Relaxed point defects in CaNaRuGe2 (C2/m)

Each is one defect in a periodic cell, named by the atoms that it adds and removes. Nearby atoms may have rearranged, and its site needn't be the most stable one. Unless it was free, the lattice is the bulk crystal's, which may come from another functional.

One Ru vacancy (Ca10Ge20Na10Ru9), relaxed in r2SCAN:
49
Lattice="5.3557 0 8.8616 -0.0017 0 -17.8649 -10.7106 11.0541 -8.7907" pbc="T T T"
Na -6.47 8.753 -21.375
Ca -4.573 6.583 -19.429
Ge -6.699 8.828 -18.434
Ge -4.067 8.83 -17.212
Ge -4.043 4.437 -17.145
Ru -3.037 6.663 -16.78
Ru -8.417 8.834 -16.689
Ca -6.126 6.665 -16.145
Ge -2.235 6.63 -14.525
Ge -7.55 8.874 -14.456
Na -4.191 4.397 -14.214
Na -4.076 8.923 -14.204
Na -1.18 4.432 -12.525
Ge 2.351 0 -12.194
Ge -3.192 6.654 -12.207
Ge -8.528 8.809 -12.158
Ca 0.775 2.196 -10.527
Ca -4.58 8.858 -10.456
Ru 3.024 0 -9.915
Ru -2.317 6.623 -9.946
Ru -7.688 8.814 -9.93
Ge -1.29 4.429 -9.554
Ge 1.314 0 -8.183
Ge -4.043 6.617 -8.213
Ru 2.294 2.22 -7.898
Ru -3.036 4.391 -7.847
Ca 4.57 0 -7.382
Ca -0.857 2.108 -7.296
Ca -6.212 8.946 -7.225
Ge 3.16 2.18 -5.665
Ge -2.234 4.424 -5.593
Na 1.165 0 -5.268
Na -4.191 6.657 -5.281
Na 4.167 0 -3.69
Na -1.113 2.301 -3.581
Na -1.179 6.622 -3.592
Ge 2.182 2.245 -3.367
Ge -3.191 4.4 -3.274
Ca 0.779 0 -1.569
Ca 0.784 4.471 -1.635
Ru 3.022 2.24 -1.139
Ru -2.316 4.431 -1.014
Ge 3.798 0 -0.771
Ge -1.342 2.226 -0.64
Ge -1.29 6.625 -0.621
Ge 1.289 2.224 0.582
Ca -0.77 4.389 1.649
Ge 3.472 0 3.535
Na 1.28 2.132 3.59
